Relaxed structures from a DFT study of gaseous Mg(SH)2; name: bis(sulfanyl)magnesium

They can include metastable forms and fragments. An ion may have rearranged or come apart. Learned potentials proposed many of the starting structures.

The neutral form of Mg(SH)2 (2 H, 1 Mg and 2 S atoms, singlet), relaxed in ωB97X-D3(BJ):
5
pbc="F F F"
Mg -0.166 0.098 -0.285
S -1.122 -1.96 -0.443
H 0.049 -2.596 -0.284
S 0.78 2.161 -0.142
H 0.46 2.297 1.154

The cation of Mg(SH)2 (2 H, 1 Mg and 2 S atoms, charge +1, doublet), relaxed in ωB97X-D3(BJ):
5
pbc="F F F"
Mg -0.104 0.254 -1.462
S -0.83 -1.277 0.111
H 0.328 -1.96 0.118
S 0.867 1.185 0.419
H -0.262 1.799 0.814

The anion of Mg(SH)2 (2 H, 1 Mg and 2 S atoms, charge -1, doublet), relaxed in ωB97X-D3(BJ):
5
pbc="F F F"
Mg 0.754 -0.039 -0.81
S -0.79 -1.5 0.294
H -0.472 -2.573 -0.442
S 0.726 2.203 0.025
H -0.218 1.909 0.933
